Relaxed surfaces of CdGa2S4 (I-4)

Miller indices refer to the conventional cell with roughly a = 5.5 Å, c = 10.2 Å. A slab's termination, or an adsorbate's site, needn't be the most stable one. Unless it was free, the lattice is the bulk crystal's, which may come from another functional.

A (101) slab (3 Cd, 6 Ga and 12 S atoms), relaxed in r2SCAN+rVV10 with the first 7 atoms held:
21
Lattice="5.5583 0 0 -2.7791 5.7809 0 0 0 27.6685" pbc="T T F"
S 1.281 5.045 12.064
Cd 2.779 3.109 12.711
S 1.28 1.172 13.358
Ga 0 5.331 13.93
S -1.281 3.604 14.692
Ga 0 1.773 15.148
S 1.499 5.722 15.605
S 3.916 1.889 7.078
Cd 5.321 0.293 8.199
S 1.306 3.874 8.499
Ga 2.846 2.241 8.946
S 1.566 0.529 9.886
Ga -0.021 4.411 10.238
S 4.267 2.615 10.767
S 1.225 2.363 17.021
Cd 2.778 0.483 17.512
S -1.412 4.239 18.243
Ga 0.002 2.532 18.925
S 4.218 0.831 19.649
Ga 2.436 4.62 19.555
S 1.371 3.054 20.629

A (211) slab (5 Cd, 10 Ga and 20 S atoms), relaxed in r2SCAN+rVV10 with the first 13 atoms held:
35
Lattice="6.4142 0 0 -0.8106 10.113 0 0 0 26.3199" pbc="T T F"
S 3.398 9.121 11.038
Ga 4.805 4.96 11.415
S 2.693 5.683 11.887
Cd 4.006 1.334 12.018
S 1.611 2.095 12.339
S 0.286 8.664 12.81
Ga 1.598 4.196 13.226
S 5.806 4.732 13.452
Ga 0.799 0.571 13.829
S 5.102 1.294 14.301
Cd 5.604 7.058 14.433
S 3.209 7.818 14.753
S 2.694 4.275 15.224
S 4.193 0.854 7.596
S 2.791 7.275 7.774
S 1.501 3.643 8.113
Ga 3.259 2.545 8.646
Cd 0.045 1.655 8.657
Ga 2.592 9.116 8.886
S 0.332 9.664 9.218
Cd 1.729 5.927 9.515
S 5.661 6.414 9.937
S 4.808 2.971 10.25
Ga 5.59 8.524 10.833
Ga 3.242 9.887 15.702
S 1.84 0.372 15.831
Ga 2.398 6.299 16.273
S 0.253 6.995 16.75
Cd 1.785 2.655 17.017
S 5.764 3.307 17.209
Ga 5.278 5.419 17.525
S 4.256 9.884 17.694
Ga 4.43 1.771 18.289
S 3.389 6.159 18.277
S 2.709 2.485 19.303

A (103) slab (4 Cd, 8 Ga and 16 S atoms), relaxed in r2SCAN+rVV10 with the first 12 atoms held:
28
Lattice="5.5583 0 0 -2.7791 9.7574 0 0 0 25.4124" pbc="T T F"
Ga 0 2.633 10.597
S 4.277 4.448 11.117
Ga 0 6.325 11.319
S -1.499 8.015 11.634
Cd 2.779 0.259 12.041
S 1.281 2.26 12.447
S 1.499 5.826 12.965
Ga 2.779 7.641 13.485
S 1.498 9.456 14.005
Ga 0 1.575 14.207
S 4.059 3.266 14.522
Cd 0 5.267 14.928
S -1.384 5.609 7.057
S -1.075 9.289 7.48
Ga -0.393 7.242 8.02
Ga 2.553 1.074 8.747
S 1.318 2.938 8.714
Cd 2.843 5.005 9.048
S 1.247 7.025 9.543
S 4.332 0.748 10.036
S -1.477 7.305 15.324
S 1.473 1.128 15.859
Ga 2.849 2.913 16.483
S 1.508 4.795 16.89
Ga 2.562 6.762 16.923
Cd 5.209 0.637 17.619
S 3.93 2.569 18.329
S 1.896 8.138 18.386
